Relaxed crystal structures

CrTiO4 (Cmmm), relaxed in r2SCAN+rVV10:
{"group": "Cmmm", "cell": {"a": 6.374, "b": 6.403, "c": 2.915}, "sites": [["Cr", "2a", 0, 0, 0], ["Ti", "2c", 0.5, 0, 0.5], ["O", "4g", 0.301, 0, 0], ["O", "4j", 0, 0.1903, 0.5]]}

MnTiO4 (Cmmm), relaxed in r2SCAN+rVV10:
{"group": "Cmmm", "cell": {"a": 6.315, "b": 6.374, "c": 2.906}, "sites": [["Mn", "2a", 0, 0, 0], ["Ti", "2c", 0.5, 0, 0.5], ["O", "4g", 0.2992, 0, 0], ["O", "4j", 0, 0.1901, 0.5]]}

CsTiBr3 (Pm-3m), relaxed in r2SCAN+rVV10:
{"group": "Pm-3m", "cell": {"a": 5.366}, "sites": [["Cs", "1a", 0, 0, 0], ["Ti", "1b", 0.5, 0.5, 0.5], ["Br", "3c", 0, 0.5, 0.5]]}

FeTiO4 (Cmmm), relaxed in r2SCAN+rVV10:
{"group": "Cmmm", "cell": {"a": 6.585, "b": 6.44, "c": 2.849}, "sites": [["Fe", "2a", 0, 0, 0], ["Ti", "2c", 0.5, 0, 0.5], ["O", "4g", 0.3072, 0, 0], ["O", "4j", 0, 0.1848, 0.5]]}

CrTiO4 (I-4m2), relaxed in r2SCAN+rVV10:
{"group": "I-4m2", "cell": {"a": 3.694, "c": 9.566}, "sites": [["Cr", "2a", 0, 0, 0], ["Ti", "2c", 0, 0.5, 0.25], ["O", "4e", 0, 0, 0.2025], ["O", "4f", 0, 0.5, 0.0375]]}
